Relaxed point defects in SnZn19Te20 (I-4)

Each is one defect in a periodic cell, named by the atoms that it adds and removes. Nearby atoms may have rearranged, and its site needn't be the most stable one. Unless it was free, the lattice is the bulk crystal's, which may come from another functional.

One Te vacancy (Sn2Te39Zn38, charge +2), relaxed in r2SCAN+rVV10:
79
Lattice="0 0 12.2866 13.6955 0 0 0 13.6955 0" pbc="T T T"
Zn 2.753 5.523 0.029
Zn 5.53 10.937 0
Sn 0.499 0.167 0.325
Te 3.369 10.293 1.426
Te 6.162 2.026 1.523
Te 10.294 3.391 1.496
Te 0.665 4.809 1.51
Te 4.798 6.184 1.525
Te 8.897 7.519 1.524
Te 12.973 8.901 1.544
Te 7.583 11.672 1.47
Te 11.658 13.008 1.507
Zn 10.916 1.352 3.033
Zn 5.452 4.109 2.996
Zn 9.638 5.457 3.001
Zn 4.034 8.239 2.994
Zn 8.248 9.618 2.988
Zn 6.882 13.657 3.038
Zn 13.665 6.871 3.079
Zn 12.293 10.932 3.058
Zn 1.191 3.206 3.44
Zn 2.895 11.87 3.403
Te 7.619 4.515 4.409
Te 6.048 9.218 4.355
Te 8.916 0.608 4.591
Te 12.95 2.015 4.625
Te 3.449 3.462 4.629
Te 11.625 6.151 4.599
Te 2.044 7.537 4.589
Te 10.268 10.225 4.586
Te 0.64 11.631 4.617
Te 4.799 13.11 4.609
Zn 8.22 2.633 6.141
Sn 6.812 6.871 6.1
Zn 11.021 8.218 6.141
Zn 9.596 12.264 6.108
Zn 4.064 1.404 6.18
Zn 12.237 4.097 6.15
Zn 2.654 5.499 6.169
Zn 1.386 9.572 6.15
Zn 5.469 11.034 6.154
Zn 0.02 13.69 6.17
Te 11.627 13 7.634
Te 2.043 0.685 7.687
Te 6.139 2.047 7.68
Te 10.219 3.412 7.688
Te 0.597 4.768 7.663
Te 13.055 8.913 7.685
Te 3.436 10.261 7.663
Te 7.551 11.61 7.658
Te 4.532 6.075 7.9
Te 9.125 7.591 7.853
Zn 10.896 1.326 9.156
Zn 1.32 2.735 9.182
Zn 13.664 6.831 9.211
Zn 12.257 10.956 9.165
Zn 2.71 12.298 9.165
Zn 6.861 13.662 9.153
Zn 5.438 4.039 9.283
Zn 9.591 5.439 9.276
Zn 4.043 8.249 9.29
Zn 8.237 9.622 9.269
Te 8.874 0.698 10.713
Te 12.972 2.019 10.717
Te 6.158 8.896 10.743
Te 0.635 11.651 10.702
Te 4.792 12.927 10.682
Te 3.329 3.402 10.799
Te 7.498 4.785 10.762
Te 11.648 6.135 10.776
Te 1.988 7.544 10.785
Te 10.291 10.285 10.778
Zn 4.51 1.441 11.945
Zn 9.605 12.367 12.21
Zn 8.233 2.747 12.267
Zn 12.311 4.078 12.263
Zn 6.856 6.856 12.276
Zn 10.943 8.196 12.283
Zn 1.258 9.596 12.261

One Te vacancy (Sn2Te39Zn38, charge -2), relaxed in r2SCAN+rVV10:
79
Lattice="0 0 12.2866 13.6955 0 0 0 13.6955 0" pbc="T T T"
Zn 9.738 12.438 0.096
Te 6.043 1.938 1.4
Te 10.293 3.359 1.463
Te 0.618 4.829 1.537
Te 4.759 6.102 1.494
Te 8.87 7.528 1.507
Te 12.982 8.956 1.52
Te 3.373 10.217 1.461
Te 7.559 11.674 1.46
Te 11.849 13.096 1.491
Sn 2.121 0.711 1.622
Zn 5.365 3.959 2.944
Zn 9.597 5.413 2.948
Zn 10.925 1.264 3.035
Zn 1.178 2.667 2.974
Zn 13.619 6.883 3.022
Zn 4.003 8.171 2.954
Zn 8.188 9.632 2.999
Zn 12.237 11.032 3.033
Zn 2.57 12.275 2.962
Zn 6.781 13.665 3.038
Te 7.565 4.409 4.318
Te 6.011 9.132 4.398
Te 3.318 3.396 4.535
Te 4.687 13.043 4.549
Te 8.865 0.582 4.579
Te 12.9 2.061 4.644
Te 11.567 6.165 4.583
Te 1.999 7.524 4.567
Te 10.23 10.228 4.591
Te 0.613 11.586 4.629
Zn 4.031 1.386 6.111
Zn 8.209 2.608 6.138
Zn 12.221 4.103 6.141
Zn 2.615 5.439 6.075
Sn 6.953 6.818 6.057
Zn 1.369 9.578 6.139
Zn 5.441 11.057 6.122
Zn 9.597 12.277 6.136
Zn 13.66 13.684 6.129
Zn 11.021 8.24 6.152
Te 0.591 4.781 7.646
Te 3.427 10.263 7.645
Te 2.018 0.669 7.665
Te 6.118 2.035 7.654
Te 10.201 3.415 7.701
Te 4.575 6.122 7.741
Te 13.048 8.931 7.707
Te 7.53 11.626 7.658
Te 11.615 13.013 7.687
Te 9.169 7.664 7.941
Zn 1.253 2.726 9.209
Zn 5.422 4.08 9.207
Zn 13.659 6.832 9.203
Zn 4.041 8.243 9.241
Zn 2.661 12.264 9.216
Zn 6.88 13.686 9.195
Zn 11.042 1.409 9.275
Zn 9.605 5.451 9.292
Zn 8.245 9.698 9.332
Zn 12.43 11.021 9.28
Te 4.809 12.957 10.639
Te 8.922 0.689 10.733
Te 3.372 3.413 10.691
Te 7.486 4.771 10.738
Te 6.145 8.892 10.743
Te 13.09 1.919 10.833
Te 11.651 6.144 10.796
Te 2 7.525 10.757
Te 10.318 10.367 10.81
Te 0.677 11.808 10.84
Zn 3.899 1.245 12.148
Zn 12.372 4.011 12.195
Zn 1.3 9.669 12.168
Zn 8.175 2.704 12.283
Zn 2.674 5.435 12.264
Zn 6.814 6.826 12.268
Zn 10.947 8.245 12.273
Zn 5.451 10.966 12.27

One Te vacancy (Sn2Te39Zn38, charge +1, atomic moments summing to 0.5 μB), relaxed in r2SCAN+rVV10:
79
Lattice="0 0 12.2866 13.6955 0 0 0 13.6955 0" pbc="T T T"
Zn 8.096 2.679 0.006
Zn 9.645 12.368 0.009
Sn 0.951 0.3 0.333
Te 5.918 1.928 1.4
Te 3.383 10.306 1.433
Te 10.235 3.361 1.473
Te 0.661 4.8 1.511
Te 4.783 6.162 1.524
Te 8.89 7.526 1.513
Te 12.974 8.911 1.546
Te 7.563 11.68 1.479
Te 11.71 13.033 1.488
Zn 5.451 4.009 2.923
Zn 6.822 0.021 2.993
Zn 10.904 1.306 3.002
Zn 9.631 5.447 2.977
Zn 4.039 8.235 2.98
Zn 8.25 9.634 2.983
Zn 12.241 10.978 3.023
Zn 13.66 6.869 3.071
Zn 1.192 3.194 3.443
Zn 2.876 11.883 3.409
Te 7.605 4.473 4.364
Te 6.059 9.19 4.361
Te 8.888 0.608 4.562
Te 12.935 2.02 4.618
Te 3.454 3.459 4.623
Te 11.612 6.159 4.598
Te 2.04 7.549 4.577
Te 10.264 10.232 4.599
Te 0.615 11.641 4.615
Te 4.792 13.103 4.62
Zn 8.243 2.627 6.135
Zn 12.234 4.1 6.143
Zn 2.667 5.511 6.148
Sn 6.838 6.839 6.087
Zn 1.379 9.587 6.143
Zn 5.502 11.03 6.147
Zn 9.591 12.287 6.102
Zn 0.034 0.021 6.179
Zn 4.058 1.404 6.188
Zn 11.034 8.238 6.156
Te 0.597 4.81 7.631
Te 3.458 10.238 7.629
Te 11.635 13.019 7.642
Te 2.054 0.692 7.706
Te 6.16 2.045 7.67
Te 10.245 3.394 7.712
Te 13.063 8.953 7.715
Te 7.564 11.624 7.668
Te 4.547 6.076 7.889
Te 9.142 7.591 7.87
Zn 2.8 12.27 9.149
Zn 10.966 1.325 9.227
Zn 1.359 2.811 9.163
Zn 13.669 6.849 9.216
Zn 12.304 11.021 9.222
Zn 6.889 13.682 9.184
Zn 5.465 4.03 9.279
Zn 9.608 5.431 9.292
Zn 4.053 8.25 9.285
Zn 8.248 9.631 9.272
Te 8.911 0.683 10.74
Te 6.167 8.892 10.744
Te 0.735 11.724 10.733
Te 4.824 12.954 10.669
Te 13.104 2.005 10.757
Te 3.367 3.421 10.76
Te 7.509 4.772 10.771
Te 11.666 6.123 10.793
Te 1.994 7.566 10.788
Te 10.303 10.302 10.783
Zn 3.731 1.182 12.145
Zn 12.304 4.03 12.273
Zn 2.747 5.502 12.274
Zn 6.834 6.841 12.277
Zn 10.945 8.205 12.277
Zn 1.266 9.629 12.268
Zn 5.529 10.962 12.253

One Te vacancy (Sn2Te39Zn38, charge -3, atomic moments summing to 0.5 μB), relaxed in r2SCAN+rVV10:
79
Lattice="0 0 12.2866 13.6955 0 0 0 13.6955 0" pbc="T T T"
Zn 8.199 2.684 0.017
Zn 9.684 12.428 0.116
Sn 1.853 0.629 1.424
Te 6.062 1.929 1.384
Te 10.323 3.357 1.466
Te 4.765 6.099 1.501
Te 8.874 7.521 1.515
Te 12.983 8.962 1.527
Te 3.359 10.235 1.48
Te 7.518 11.675 1.476
Te 11.792 13.083 1.482
Te 0.652 4.828 1.551
Zn 1.27 2.588 2.931
Zn 5.367 3.928 2.932
Zn 4.001 8.18 2.947
Zn 2.562 12.401 2.926
Zn 9.616 5.399 2.951
Zn 13.64 6.884 3.015
Zn 8.182 9.632 2.999
Zn 12.252 11.049 3.043
Zn 10.957 1.272 3.057
Zn 6.759 13.683 3.058
Te 7.571 4.407 4.307
Te 6.01 9.134 4.408
Te 3.334 3.418 4.547
Te 8.873 0.585 4.578
Te 12.939 2.068 4.644
Te 11.583 6.163 4.579
Te 2.007 7.532 4.574
Te 10.231 10.229 4.588
Te 0.628 11.597 4.633
Te 4.688 13.044 4.57
Zn 4.037 1.397 6.1
Zn 8.204 2.608 6.132
Zn 12.234 4.094 6.137
Zn 2.649 5.448 6.08
Sn 6.952 6.817 6.052
Zn 11.022 8.235 6.142
Zn 1.365 9.59 6.138
Zn 5.446 11.078 6.132
Zn 9.604 12.282 6.138
Zn 13.662 13.686 6.13
Te 0.606 4.782 7.642
Te 3.428 10.268 7.649
Te 2.025 0.681 7.665
Te 6.121 2.037 7.659
Te 10.197 3.425 7.687
Te 13.046 8.915 7.696
Te 7.541 11.623 7.666
Te 11.616 13.011 7.689
Te 4.601 6.131 7.753
Te 9.172 7.663 7.94
Zn 1.266 2.731 9.223
Zn 5.428 4.078 9.219
Zn 13.664 6.826 9.2
Zn 4.044 8.247 9.241
Zn 2.661 12.278 9.219
Zn 6.864 13.68 9.205
Zn 11.03 1.421 9.265
Zn 9.614 5.45 9.295
Zn 8.246 9.695 9.338
Zn 12.429 10.997 9.264
Te 8.918 0.68 10.726
Te 3.386 3.41 10.706
Te 7.503 4.764 10.749
Te 4.8 12.962 10.655
Te 13.068 1.927 10.81
Te 11.66 6.143 10.802
Te 2.001 7.532 10.754
Te 6.146 8.892 10.75
Te 10.313 10.364 10.814
Te 0.658 11.786 10.814
Zn 3.833 1.223 12.237
Zn 12.41 4.014 12.211
Zn 1.307 9.672 12.174
Zn 2.681 5.44 12.255
Zn 6.814 6.82 12.271
Zn 10.951 8.247 12.28
Zn 5.42 10.96 12.276

One Zn vacancy (Sn2Te40Zn37, charge -2), loosely relaxed in r2SCAN+rVV10:
79
Lattice="0 0 12.2866 13.6955 0 0 0 13.6955 0" pbc="T T T"
Zn 8.252 2.748 0.034
Zn 6.824 6.822 0.018
Zn 10.952 8.26 0.001
Zn 9.57 12.381 0.02
Sn 0.09 0.025 0.071
Zn 4.044 1.246 0.062
Zn 12.453 4.233 0.064
Zn 2.652 5.391 0.065
Te 6.172 2.028 1.474
Te 10.357 3.382 1.494
Te 4.778 6.134 1.521
Te 8.901 7.528 1.516
Te 3.344 10.304 1.481
Te 7.491 11.676 1.482
Te 12.989 8.905 1.569
Te 0.743 4.651 1.66
Te 11.405 12.969 1.798
Te 2.229 0.92 1.865
Zn 9.663 5.436 2.983
Zn 0.036 6.763 2.988
Zn 4.032 8.227 2.954
Zn 8.247 9.636 2.983
Zn 2.742 12.38 3.043
Zn 6.816 0.02 3.07
Zn 5.377 4.023 3.066
Zn 12.303 10.903 3.166
Zn 10.954 1.445 3.265
Te 7.614 4.526 4.37
Te 6.078 9.14 4.365
Te 13.114 2.101 4.525
Te 3.33 3.444 4.542
Te 11.649 6.128 4.57
Te 2.065 7.535 4.569
Te 0.689 11.662 4.614
Te 4.788 13.064 4.639
Te 8.852 0.637 4.661
Te 10.232 10.199 4.655
Zn 13.651 0.098 6.08
Zn 4.084 1.507 6.082
Zn 12.302 4.004 6.08
Zn 2.744 5.431 6.074
Sn 6.843 6.825 6.136
Zn 11.019 8.15 6.125
Zn 1.413 9.596 6.089
Zn 5.524 11.025 6.114
Zn 8.169 2.683 6.167
Zn 9.601 12.295 6.153
Te 2.057 0.692 7.637
Te 10.215 3.454 7.646
Te 0.646 4.81 7.599
Te 13.064 8.874 7.617
Te 3.502 10.223 7.61
Te 6.125 2.067 7.713
Te 7.551 11.637 7.709
Te 11.647 13.017 7.663
Te 4.545 6.063 7.91
Te 9.15 7.618 7.907
Zn 1.397 2.787 9.131
Zn 12.303 10.911 9.126
Zn 2.806 12.303 9.081
Zn 6.85 0.018 9.22
Zn 10.926 1.402 9.153
Zn 0.025 6.824 9.193
Zn 5.437 4.033 9.341
Zn 9.644 5.447 9.298
Zn 4.056 8.239 9.29
Zn 8.242 9.653 9.312
Te 0.784 11.384 10.498
Te 12.947 2.313 10.574
Te 8.916 0.711 10.737
Te 4.782 12.981 10.712
Te 3.383 3.329 10.813
Te 7.543 4.786 10.773
Te 11.677 6.219 10.79
Te 2.038 7.462 10.802
Te 6.163 8.893 10.772
Te 10.309 10.349 10.792
Zn 1.318 9.521 12.268
Zn 5.429 10.945 12.28

One Sn vacancy (SnTe40Zn38, charge -2), relaxed in r2SCAN+rVV10:
79
Lattice="0 0 12.2866 13.6955 0 0 0 13.6955 0" pbc="T T T"
Zn 2.725 5.45 -0.001
Zn 6.849 6.844 -0.001
Zn 4.01 1.283 0.082
Zn 9.694 12.414 0.079
Te 1.921 0.645 1.475
Te 6.154 2.007 1.477
Te 10.343 3.376 1.48
Te 4.793 6.157 1.523
Te 8.904 7.538 1.521
Te 13.006 8.925 1.549
Te 3.359 10.318 1.484
Te 7.549 11.685 1.474
Te 11.786 13.055 1.464
Te 0.695 4.768 1.552
Zn 10.986 1.262 3.023
Zn 1.421 2.659 3.037
Zn 5.448 4.04 2.999
Zn 9.667 5.439 2.958
Zn 0 6.846 3.028
Zn 4.03 8.254 2.961
Zn 8.248 9.653 3
Zn 12.281 11.037 3.028
Zn 2.72 12.434 3.028
Zn 6.854 13.692 3.07
Te 7.634 4.522 4.384
Te 6.064 9.167 4.388
Te 8.93 0.617 4.603
Te 13.013 2.048 4.597
Te 3.427 3.45 4.61
Te 11.64 6.159 4.587
Te 2.056 7.535 4.587
Te 10.274 10.248 4.606
Te 0.687 11.644 4.591
Te 4.777 13.08 4.606
Zn 8.234 2.642 6.144
Zn 12.297 4.078 6.124
Zn 2.651 5.463 6.139
Sn 6.854 6.844 6.141
Zn 11.042 8.232 6.136
Zn 1.397 9.614 6.121
Zn 5.463 11.049 6.146
Zn 0.009 13.693 6.142
Zn 4.08 1.4 6.161
Zn 9.618 12.295 6.159
Te 2.052 0.687 7.691
Te 6.159 2.055 7.696
Te 10.248 3.42 7.674
Te 0.62 4.772 7.678
Te 13.074 8.92 7.674
Te 3.446 10.27 7.671
Te 7.538 11.639 7.695
Te 11.649 13.006 7.683
Te 4.531 6.068 7.896
Te 9.168 7.63 7.898
Zn 11.041 1.41 9.245
Zn -0.001 6.847 9.213
Zn 2.657 12.275 9.247
Zn 1.261 2.716 9.259
Zn 5.441 4.031 9.32
Zn 9.655 5.444 9.281
Zn 4.041 8.251 9.284
Zn 8.254 9.664 9.322
Zn 12.433 10.977 9.253
Zn 6.847 13.693 9.253
Te 8.928 0.69 10.728
Te 4.767 13.001 10.73
Te 13.053 1.909 10.813
Te 3.378 3.356 10.798
Te 7.539 4.79 10.76
Te 11.685 6.148 10.805
Te 2.01 7.541 10.804
Te 6.158 8.901 10.761
Te 10.32 10.339 10.797
Te 0.641 11.775 10.809
Zn 12.419 4.003 12.197
Zn 1.287 9.686 12.198
Zn 8.246 2.721 12.283
Zn 10.974 8.245 12.284
Zn 5.452 10.972 12.284

One interstitial Te atom (Sn2Te41Zn38, charge -2), loosely relaxed in r2SCAN+rVV10:
81
Lattice="0 0 12.2866 13.6955 0 0 0 13.6955 0" pbc="T T T"
Zn 4.311 1.25 0.044
Zn 2.747 5.513 0.045
Zn 5.523 10.968 0.034
Zn 6.948 6.788 0.081
Zn 1.248 9.897 0.05
Sn 13.544 0.821 0.742
Te 7.673 11.737 1.317
Te 10.47 3.285 1.438
Te 9.1 7.47 1.42
Te 6.352 2.036 1.502
Te 3.432 10.295 1.497
Te 0.741 4.732 1.579
Te 4.84 6.172 1.571
Te 13.069 8.855 1.599
Te 11.389 12.795 1.771
Te 2.566 0.736 1.911
Zn 8.507 9.67 2.71
Zn 9.762 5.349 2.882
Zn 5.643 4.088 3.015
Zn 4.205 8.313 3.044
Zn 6.99 13.658 3.028
Zn 10.965 1.302 3.147
Zn 0.175 6.831 3.121
Zn 1.59 2.811 3.22
Zn 12.417 10.827 3.179
Zn 2.892 12.194 3.214
Te 6.41 9.284 4.12
Te 7.748 4.681 4.41
Te 11.7 6.077 4.478
Te 13.115 2.035 4.577
Te 10.306 10.152 4.583
Te 0.757 11.631 4.639
Te 4.927 13.096 4.644
Te 8.961 0.607 4.696
Te 3.621 3.588 4.705
Te 2.191 7.607 4.692
Sn 6.032 6.89 5.953
Zn 10.629 7.945 6.003
Zn 5.957 11.149 5.964
Zn 0.125 0.032 6.149
Zn 8.252 2.74 6.07
Zn 12.358 4.092 6.083
Zn 9.86 12.241 6.134
Zn 4.226 1.463 6.156
Zn 1.057 9.514 6.208
Zn 2.803 5.555 6.283
Te 4.686 9.283 7.304
Te 8.566 7.296 7.506
Te 12.584 8.67 7.506
Te 10.276 3.457 7.581
Te 0.661 4.85 7.623
Te 2.164 0.809 7.655
Te 6.277 2.024 7.709
Te 7.832 11.667 7.712
Te 11.845 12.976 7.677
Te 4.473 5.824 8.297
Zn 7.118 9.251 8.508
Te 1.677 10.467 8.565
Zn 10.977 1.375 9.015
Zn 1.482 2.869 9.129
Zn 13.601 6.886 9.143
Zn 9.515 5.449 9.178
Zn 6.964 13.653 9.197
Zn 12.802 10.955 9.274
Zn 5.517 3.799 9.477
Zn 2.523 12.681 9.536
Zn 3.982 8.108 9.589
Te 13.001 2.262 10.439
Te 10.491 10.254 10.525
Te 9.041 0.683 10.663
Te 11.58 6.194 10.693
Te 4.875 12.965 10.693
Te 7.583 4.719 10.825
Te 3.389 3.289 10.946
Te 1.831 7.583 10.931
Te 6.168 8.829 10.927
Te 0.568 12.295 11.346
Zn 9.776 12.226 12.027
Zn 12.414 4.169 12.151
Zn 11.078 8.347 12.161
Zn 8.392 2.674 12.261

One interstitial Zn atom (Sn2Te40Zn39, charge +2), loosely relaxed in r2SCAN+rVV10:
81
Lattice="0 0 12.2866 13.6955 0 0 0 13.6955 0" pbc="T T T"
Zn 4.116 1.255 0.01
Zn 8.23 2.739 0.002
Zn 2.747 5.418 0
Zn 12.347 4.216 0.082
Zn 10.875 8.437 0.109
Zn 1.353 9.523 0.079
Zn 9.592 12.39 0.052
Te 6.173 1.985 1.483
Te 10.325 3.361 1.506
Te 4.777 6.151 1.505
Te 8.884 7.511 1.53
Te 3.418 10.291 1.498
Te 7.533 11.637 1.506
Te 0.725 4.752 1.578
Te 12.997 8.875 1.586
Te 2.185 0.626 1.713
Te 11.579 12.902 1.724
Zn 5.416 4.037 2.937
Zn 9.656 5.436 2.983
Zn 4.099 8.239 2.968
Zn 8.242 9.598 3.028
Zn 10.957 1.362 3.126
Zn 1.383 2.724 3.129
Zn 0.004 6.807 3.076
Zn 6.845 13.657 3.065
Zn 12.355 10.848 3.204
Zn 2.804 12.221 3.175
Te 7.545 4.637 4.341
Te 2.066 7.6 4.525
Te 6.11 9.064 4.461
Te 8.908 0.608 4.609
Te 13.023 2.018 4.636
Te 3.448 3.418 4.604
Te 11.632 6.153 4.589
Te 10.256 10.208 4.643
Te 4.822 13.032 4.65
Te 0.713 11.615 4.651
Zn 7.98 2.651 5.94
Zn 2.825 5.573 5.93
Zn 12.283 4.082 6.054
Zn 11.081 8.214 6.139
Zn 4.099 1.368 6.16
Zn 1.459 9.593 6.161
Zn 5.52 10.995 6.158
Zn 9.6 12.267 6.158
Zn 0.018 13.661 6.16
Sn 6.859 6.827 6.27
Te 10.072 3.438 7.547
Te 0.733 4.887 7.556
Te 2.058 0.665 7.679
Te 6.141 2.038 7.705
Te 13.097 8.946 7.663
Te 3.49 10.25 7.678
Te 7.56 11.628 7.7
Te 11.651 12.986 7.665
Te 4.44 6.043 7.911
Te 9.242 7.684 7.921
Zn 12.14 4.524 8.879
Zn 10.8 1.332 9.07
Zn 1.491 2.804 9.093
Zn 0.062 6.965 9.233
Zn 12.335 10.953 9.214
Zn 2.787 12.297 9.178
Zn 6.861 13.666 9.22
Zn 5.433 4.027 9.288
Zn 9.508 5.509 9.296
Zn 4.058 8.248 9.295
Zn 8.24 9.67 9.321
Te 12.842 2.529 10.351
Te 6.169 8.89 10.75
Te 0.758 11.477 10.701
Te 4.802 12.967 10.721
Te 8.903 0.697 10.756
Te 3.4 3.324 10.818
Te 7.495 4.782 10.776
Te 2.045 7.503 10.835
Te 10.296 10.395 10.795
Te 11.639 6.304 10.854
Sn 13.65 0.143 12.209
Zn 6.825 6.855 12.285
Zn 5.485 10.94 12.268

One interstitial Zn atom (Sn2Te40Zn39, charge +1, atomic moments summing to 0.6 μB), loosely relaxed in r2SCAN+rVV10:
81
Lattice="0 0 12.2866 13.6955 0 0 0 13.6955 0" pbc="T T T"
Zn 4.102 1.273 0
Zn 2.749 5.435 -0.001
Zn 9.58 12.406 0.044
Zn 12.345 4.249 0.077
Zn 1.338 9.52 0.063
Zn 10.898 8.454 0.209
Te 6.172 1.987 1.448
Te 10.329 3.364 1.501
Te 4.795 6.162 1.487
Te 3.402 10.284 1.499
Te 7.516 11.626 1.485
Te 0.732 4.753 1.581
Te 8.872 7.524 1.582
Te 2.188 0.637 1.715
Te 13.032 8.916 1.65
Te 11.574 12.916 1.714
Zn 5.422 4.035 2.903
Zn 9.648 5.422 3
Zn 4.102 8.237 2.972
Zn 6.817 13.651 3.019
Zn 10.959 1.368 3.125
Zn 1.378 2.727 3.138
Zn 0.016 6.806 3.094
Zn 8.216 9.615 3.05
Zn 12.353 10.89 3.228
Zn 2.8 12.227 3.172
Te 7.549 4.526 4.317
Te 8.891 0.536 4.548
Te 2.089 7.582 4.548
Te 6.094 9.07 4.486
Te 13.012 2.038 4.645
Te 3.47 3.409 4.58
Te 11.632 6.141 4.597
Te 10.255 10.193 4.647
Te 4.822 13.027 4.649
Te 0.715 11.644 4.67
Zn 7.979 2.532 5.938
Zn 2.873 5.538 5.963
Zn 12.259 4.087 6.115
Zn 11.062 8.193 6.15
Zn 4.07 1.361 6.153
Sn 6.967 6.793 6.225
Zn 1.45 9.595 6.156
Zn 5.522 11 6.178
Zn 9.599 12.252 6.153
Zn 13.678 13.681 6.173
Te 9.99 3.375 7.45
Te 0.791 4.871 7.52
Te 2.033 0.667 7.683
Te 6.102 2.021 7.703
Te 13.095 8.918 7.663
Te 3.482 10.254 7.681
Te 7.565 11.627 7.716
Te 11.628 12.986 7.68
Te 4.559 6.082 7.882
Te 9.262 7.68 7.972
Zn 12.079 4.636 8.841
Zn 10.782 1.39 9.025
Zn 1.472 2.817 9.087
Zn 13.694 6.894 9.239
Zn 12.305 10.925 9.207
Zn 2.764 12.298 9.175
Zn 6.845 13.672 9.223
Zn 5.464 4.039 9.293
Zn 9.663 5.476 9.281
Zn 4.06 8.246 9.296
Zn 8.244 9.668 9.346
Te 12.814 2.588 10.319
Te 8.905 0.707 10.737
Te 7.564 4.789 10.738
Te 0.735 11.472 10.686
Te 4.782 12.966 10.724
Te 3.402 3.346 10.802
Te 2.028 7.497 10.81
Te 6.168 8.878 10.765
Te 10.293 10.387 10.835
Te 11.644 6.403 10.997
Sn 13.646 0.178 12.177
Zn 8.24 2.75 12.272
Zn 6.876 6.831 12.276
Zn 5.459 10.929 12.267

One interstitial Sn atom (Sn3Te40Zn38, charge +2), loosely relaxed in r2SCAN+rVV10:
81
Lattice="0 0 12.2866 13.6955 0 0 0 13.6955 0" pbc="T T T"
Zn 12.395 4.165 0.005
Zn 2.747 5.387 0.014
Zn 6.885 6.799 0.01
Zn 10.994 8.248 0.029
Zn 1.354 9.522 0.001
Zn 5.433 11.028 0.022
Zn 9.592 12.469 0.094
Te 6.163 2.003 1.421
Te 10.355 3.384 1.468
Te 4.789 6.181 1.485
Te 8.917 7.546 1.507
Te 3.377 10.305 1.485
Te 7.511 11.674 1.49
Te 0.707 4.791 1.574
Te 13.023 8.915 1.572
Te 2.17 0.749 1.652
Te 11.418 12.994 1.872
Zn 5.329 4.026 2.886
Zn 9.681 5.452 2.928
Zn 6.879 0.034 3.034
Zn 4.021 8.236 2.952
Zn 8.269 9.643 2.977
Zn 1.352 2.778 3.135
Zn 13.669 6.842 3.071
Zn 2.726 12.314 3.078
Zn 10.9 1.467 3.212
Zn 12.313 10.89 3.162
Te 7.6 4.349 4.192
Te 6.121 9.015 4.381
Te 2.054 7.557 4.548
Te 4.789 13.111 4.548
Te 13.01 2.077 4.647
Te 3.432 3.465 4.61
Te 11.602 6.145 4.588
Te 10.244 10.193 4.637
Te 0.688 11.661 4.617
Te 8.868 0.636 4.678
Sn 7.134 6.527 5.944
Zn 5.491 11.105 5.986
Zn 13.688 0.016 6.143
Zn 4.095 1.415 6.137
Zn 12.301 4.119 6.139
Zn 2.661 5.512 6.066
Zn 11.032 8.197 6.128
Zn 1.382 9.59 6.075
Zn 9.69 12.29 6.102
Zn 8.173 2.668 6.179
Te 2.061 0.703 7.641
Te 10.195 3.513 7.624
Te 0.662 4.844 7.619
Te 13.074 8.891 7.62
Te 3.487 10.251 7.599
Te 6.128 2.067 7.698
Sn 6.411 8.838 7.703
Te 7.595 11.716 7.709
Te 11.649 13.044 7.682
Te 4.638 6.048 7.763
Te 9.311 7.749 8.096
Zn 10.902 1.459 9.122
Zn 1.402 2.803 9.112
Zn 12.383 10.953 9.108
Zn 2.854 12.359 9.091
Zn 13.668 6.848 9.195
Zn 6.845 0.085 9.28
Zn 5.461 4.037 9.309
Zn 9.656 5.444 9.35
Zn 3.948 8.169 9.311
Zn 8.481 9.86 9.551
Te 12.954 2.319 10.524
Te 0.893 11.331 10.455
Te 8.941 0.724 10.733
Te 4.795 13.001 10.709
Te 3.391 3.365 10.758
Te 7.535 4.788 10.755
Te 11.687 6.215 10.82
Te 1.996 7.429 10.814
Te 6.19 8.931 10.808
Te 10.512 10.463 10.939
Zn 4.098 1.319 12.245
Sn 13.608 13.614 12.191
Zn 8.251 2.753 12.281

One interstitial Sn atom (Sn3Te40Zn38, charge +1, atomic moments summing to 0.6 μB), loosely relaxed in r2SCAN+rVV10:
81
Lattice="0 0 12.2866 13.6955 0 0 0 13.6955 0" pbc="T T T"
Sn 13.655 0.002 0.002
Zn 8.25 2.744 0.012
Zn 12.402 4.149 0.046
Zn 2.74 5.408 0.002
Zn 6.846 6.87 0.008
Zn 10.964 8.251 0.007
Zn 5.397 10.961 0.01
Zn 9.564 12.447 0.018
Te 7.475 11.733 1.446
Te 6.196 2.062 1.504
Te 10.35 3.345 1.489
Te 4.776 6.162 1.491
Te 8.91 7.535 1.511
Te 3.293 10.334 1.465
Te 0.726 4.769 1.592
Te 12.977 8.905 1.583
Te 2.279 0.768 1.736
Te 11.377 12.941 1.834
Zn 3.908 8.21 2.872
Zn 8.258 9.72 2.915
Zn 5.376 4.082 2.985
Zn 9.605 5.359 2.955
Zn 6.826 0.032 3.078
Zn 13.684 6.831 3.068
Zn 2.755 12.308 3.148
Zn 10.9 1.411 3.21
Zn 1.398 2.782 3.181
Zn 12.309 10.891 3.175
Te 5.96 9.217 4.2
Te 7.506 4.59 4.447
Te 13.015 2.061 4.638
Te 11.624 6.11 4.569
Te 2.033 7.562 4.577
Te 0.679 11.647 4.638
Te 4.798 13.068 4.647
Te 8.835 0.701 4.671
Te 3.446 3.478 4.66
Te 10.225 10.247 4.672
Sn 8.169 7.332 5.059
Zn 13.694 0.009 6.149
Zn 2.712 5.535 6.097
Zn 11.041 8.175 6.144
Zn 1.407 9.607 6.135
Zn 5.508 11.032 6.141
Zn 4.098 1.41 6.16
Zn 8.169 2.73 6.208
Zn 12.32 4.101 6.154
Zn 9.6 12.358 6.152
Sn 6.488 8.214 7.273
Te 10.233 3.46 7.649
Te 0.685 4.84 7.625
Te 13.072 8.878 7.644
Te 2.055 0.69 7.662
Te 6.131 2.068 7.721
Te 3.472 10.236 7.654
Te 7.573 11.661 7.716
Te 11.643 13.02 7.669
Te 4.665 6.055 7.817
Te 9.32 7.592 8.135
Zn 10.906 1.398 9.131
Zn 1.404 2.793 9.124
Zn 12.298 10.919 9.128
Zn 2.809 12.324 9.13
Zn 6.843 0.029 9.231
Zn 13.681 6.828 9.219
Zn 5.478 4.04 9.332
Zn 3.992 8.172 9.313
Zn 9.666 5.321 9.408
Zn 8.292 9.732 9.425
Te 12.94 2.322 10.522
Te 0.768 11.414 10.503
Te 8.912 0.734 10.717
Te 4.788 13.001 10.728
Te 3.392 3.362 10.774
Te 7.522 4.791 10.81
Te 11.696 6.181 10.848
Te 1.987 7.469 10.828
Te 6.139 8.914 10.79
Te 10.361 10.394 10.865
Zn 4.163 1.34 12.283
Zn 1.273 9.553 12.271
